Relaxed point defects in Mo3N2 (R-3m)

Each is one defect in a periodic cell, named by the atoms that it adds and removes. Nearby atoms may have rearranged, and its site needn't be the most stable one. Unless it was free, the lattice is the bulk crystal's, which may come from another functional.

Sm in place of one Mo atom (Mo47N32Sm), relaxed in r2SCAN:
80
Lattice="5.7016 -3.2918 -7.9598 0 6.5836 -7.9598 5.7016 3.2918 7.9598" pbc="T T T"
Mo 5.705 3.294 -13.091
Mo 5.705 1.651 -10.771
Mo 4.282 4.115 -10.771
Mo 7.128 4.115 -10.771
N 5.705 -1.539 -9.504
N 1.52 5.71 -9.504
N 9.89 5.71 -9.504
N 4.274 0.834 -9.429
N 7.136 0.834 -9.429
N 2.859 3.284 -9.429
N 5.705 3.294 -9.415
N 8.551 3.284 -9.429
N 4.29 5.763 -9.429
N 7.119 5.763 -9.429
Mo 4.22 -0.719 -7.959
Mo 2.855 1.648 -7.959
Mo 5.704 1.631 -7.957
Mo 1.487 4.014 -7.959
Mo 4.265 4.124 -7.957
Mo 7.145 4.125 -7.957
N 5.705 0.011 -6.509
N 4.281 2.471 -6.518
N 7.129 2.472 -6.519
N 2.862 4.935 -6.509
N 5.705 4.938 -6.519
N 8.548 4.935 -6.509
Mo 4.28 -0.807 -5.13
Mo 7.129 -0.807 -5.13
Mo 2.86 1.651 -5.145
Mo 5.705 1.664 -5.145
Mo 8.549 1.651 -5.146
Mo 1.441 4.11 -5.129
Mo 4.294 4.108 -5.145
Mo 7.115 4.108 -5.145
Mo 9.968 4.11 -5.129
Mo 2.866 6.578 -5.13
Mo 5.705 6.578 -5.146
Mo 8.544 6.578 -5.129
Mo 2.866 0.009 -2.828
Mo 5.705 0.009 -2.812
Mo 8.544 0.01 -2.828
Mo 1.441 2.477 -2.828
Mo 4.294 2.479 -2.813
Mo 7.116 2.479 -2.813
Mo 9.968 2.477 -2.828
Mo 2.86 4.936 -2.812
Mo 5.705 4.923 -2.813
Mo 8.549 4.936 -2.812
Mo 4.28 7.394 -2.828
Mo 7.129 7.394 -2.828
N 5.705 1.649 -1.439
N 2.862 1.653 -1.449
N 8.548 1.653 -1.448
N 4.281 4.116 -1.439
N 7.129 4.116 -1.439
N 5.705 6.576 -1.448
Sm 0.003 0.001 0.001
Mo 2.972 0.002 0.001
Mo 5.705 0.002 0.001
Mo 8.438 0.002 0.001
Mo 4.265 2.462 -0.001
Mo 7.145 2.462 -0.001
Mo 1.487 2.573 0.001
Mo 2.854 4.939 0.001
Mo 5.704 4.957 -0.001
Mo 4.22 7.306 0.001
N 4.29 0.824 1.471
N 7.119 0.824 1.472
N 1.52 0.877 1.546
N 9.89 0.877 1.546
N 2.859 3.303 1.471
N 5.705 3.294 1.457
N 8.55 3.303 1.471
N 4.273 5.753 1.472
N 7.136 5.753 1.471
N 5.705 8.126 1.546
Mo 4.282 2.472 2.813
Mo 7.127 2.472 2.813
Mo 5.705 4.936 2.813
Mo 5.705 3.294 5.133
